Relaxed structures: R-3c Ti2O3(01-12) on Fd-3m HfW2(100)

1 cell of Ti2O3(01-12) on 1 of HfW2(100), with [01-1-1] along [011]; the film is strained by +5.0% and −1.9% in the plane and −0.8% along its normal. The learned potential PET-MAD placed the film on the substrate, for up to three pairs of terminations. DFT then relaxed up to 6 Å on each side of the interface, with the rest of the substrate held and the rest of the film rigid, and the same atoms of each slab alone.

The interface (7 Hf, 24 O, 16 Ti and 14 W atoms), relaxed in r2SCAN+rVV10:
61
Lattice="5.3444 0 0 0 5.3444 0 0 0 40.32" pbc="T T F"
W 2.678 1.236 6.994
W 2.676 4.111 6.992
Hf 0.005 0.002 7.842
W 1.336 2.676 8.716
W 4.018 2.672 8.716
Hf 2.676 5.344 9.663
W 0.002 1.333 10.617
W 0.003 4.009 10.619
Hf 2.672 2.673 11.549
W 1.336 0 12.518
W 4.008 0 12.518
Hf 0 2.672 13.462
W 2.678 1.339 14.408
W 2.681 4.004 14.391
Hf 0.014 0.006 15.355
W 1.337 2.67 16.298
W 4.027 2.674 16.305
Hf 2.69 0.02 17.13
W 0.05 4.182 18.079
W 0.035 1.339 18.35
Hf 2.664 2.79 18.926
O 3.859 1.377 20.096
Ti 1.867 0.029 20.201
O 1.138 1.839 20.193
Ti 4.981 3.176 20.563
O 3.152 3.987 21.064
O 0.558 4.713 21.544
Ti 4.325 0.492 21.863
Ti 1.689 2.969 21.985
O 2.549 1.172 22.429
O 5.179 2.161 22.444
O 4.272 4.841 23.712
O 1.654 3.837 23.781
Ti 2.475 0.339 24.219
Ti 5.122 3.044 24.244
O 0.89 1.377 24.915
O 3.566 1.987 24.928
Ti 4.645 0.337 25.588
Ti 1.971 3.027 25.591
O 0.132 3.854 26.065
O 2.804 4.84 26.063
O 4.66 1.179 27.419
O 1.988 2.164 27.42
Ti 2.82 0.338 27.893
Ti 0.145 2.989 27.893
O 3.905 4.048 28.584
O 1.228 4.644 28.584
Ti 4.993 0.356 29.235
Ti 2.321 2.984 29.234
O 3.164 1.187 29.757
O 0.49 2.158 29.758
O 2.371 3.874 31.05
O 5.045 4.818 31.053
Ti 3.22 0.347 31.616
Ti 0.549 2.997 31.616
O 1.637 1.394 32.401
O 4.309 1.951 32.394
Ti 0.08 0.171 32.821
Ti 2.757 3.174 32.817
O 1.052 3.919 33.34
O 3.72 4.772 33.341

The strained slab of R-3c Ti2O3(01-12) alone (24 O and 16 Ti atoms), relaxed in r2SCAN+rVV10:
40
Lattice="5.3444 0 0 0 5.3444 0 0 0 26.88" pbc="T T F"
O 3.935 1.258 6.843
O 1.263 2.091 6.843
Ti 2.207 0.493 7.366
Ti 4.879 2.855 7.366
O 3.301 4.047 7.803
O 0.628 4.645 7.804
Ti 4.381 0.322 8.571
Ti 1.709 3.026 8.571
O 2.581 1.204 9.136
O 5.253 2.144 9.136
O 1.721 3.866 10.435
O 4.394 4.825 10.434
Ti 2.562 0.32 10.95
Ti 5.232 3.027 10.951
O 0.979 1.37 11.615
O 3.651 1.978 11.617
Ti 4.731 0.33 12.282
Ti 2.057 3.021 12.286
O 0.218 3.848 12.76
O 2.89 4.834 12.757
O 4.746 1.172 14.113
O 2.074 2.157 14.114
Ti 2.906 0.332 14.588
Ti 0.232 2.983 14.587
O 3.991 4.042 15.278
O 1.314 4.637 15.278
Ti 5.079 0.35 15.93
Ti 2.407 2.978 15.928
O 3.25 1.18 16.451
O 0.577 2.151 16.452
O 2.457 3.868 17.744
O 5.131 4.811 17.748
Ti 3.306 0.34 18.311
Ti 0.635 2.991 18.31
O 1.723 1.387 19.096
O 4.395 1.945 19.088
Ti 0.166 0.164 19.515
Ti 2.843 3.168 19.511
O 1.138 3.913 20.034
O 3.806 4.766 20.035

The interface (7 Hf, 24 O, 16 Ti and 14 W atoms), relaxed in r2SCAN+rVV10:
61
Lattice="5.3444 0 0 0 5.3444 0 0 0 40.32" pbc="T T F"
Hf 0.011 2.675 6.689
W 2.678 1.325 7.408
W 2.682 4.025 7.405
Hf 0.005 5.343 8.344
W 1.34 2.674 9.273
W 4.011 2.673 9.272
Hf 2.674 5.344 10.202
W 0.002 1.332 11.16
W 0.001 4.011 11.159
Hf 2.672 2.672 12.106
W 1.336 0 13.051
W 4.008 0 13.051
Hf 5.343 2.675 13.995
W 2.669 1.35 14.946
W 2.662 4.016 14.947
Hf 5.336 0.01 15.841
W 4.001 2.678 16.838
W 1.328 2.689 16.877
Hf 2.652 0.039 17.717
W 0.05 1.225 18.654
W 5.194 4.115 18.652
Ti 3.273 2.292 20.271
O 4.447 4.031 20.527
O 5.161 1.542 20.608
Ti 0.908 5.118 20.926
O 2.566 0.828 21.497
O 1.96 3.475 21.464
Ti 3.628 4.577 22.202
Ti 0.829 2.003 22.269
O 0.029 0.123 22.769
O 4.462 2.84 22.859
O 2.709 4.597 24.038
O 1.734 1.932 24.063
Ti 3.561 2.761 24.544
Ti 0.895 0.079 24.558
O 4.594 1.19 25.241
O 5.198 3.873 25.281
Ti 0.895 2.28 25.907
Ti 3.549 4.954 25.903
O 1.722 0.44 26.381
O 2.708 3.112 26.378
O 0.032 2.297 27.735
O 4.391 4.969 27.734
Ti 0.857 0.454 28.208
Ti 3.551 3.129 28.208
O 2.512 1.536 28.899
O 1.916 4.213 28.899
Ti 0.852 2.63 29.549
Ti 3.569 5.302 29.551
O 0.026 0.799 30.073
O 4.399 3.473 30.072
O 2.686 0.009 31.369
O 1.742 2.68 31.365
Ti 0.865 0.858 31.931
Ti 3.559 3.528 31.932
O 4.606 1.946 32.716
O 5.164 4.618 32.709
Ti 3.383 0.389 33.136
Ti 1.042 3.066 33.132
O 1.787 1.361 33.655
O 2.64 4.029 33.656
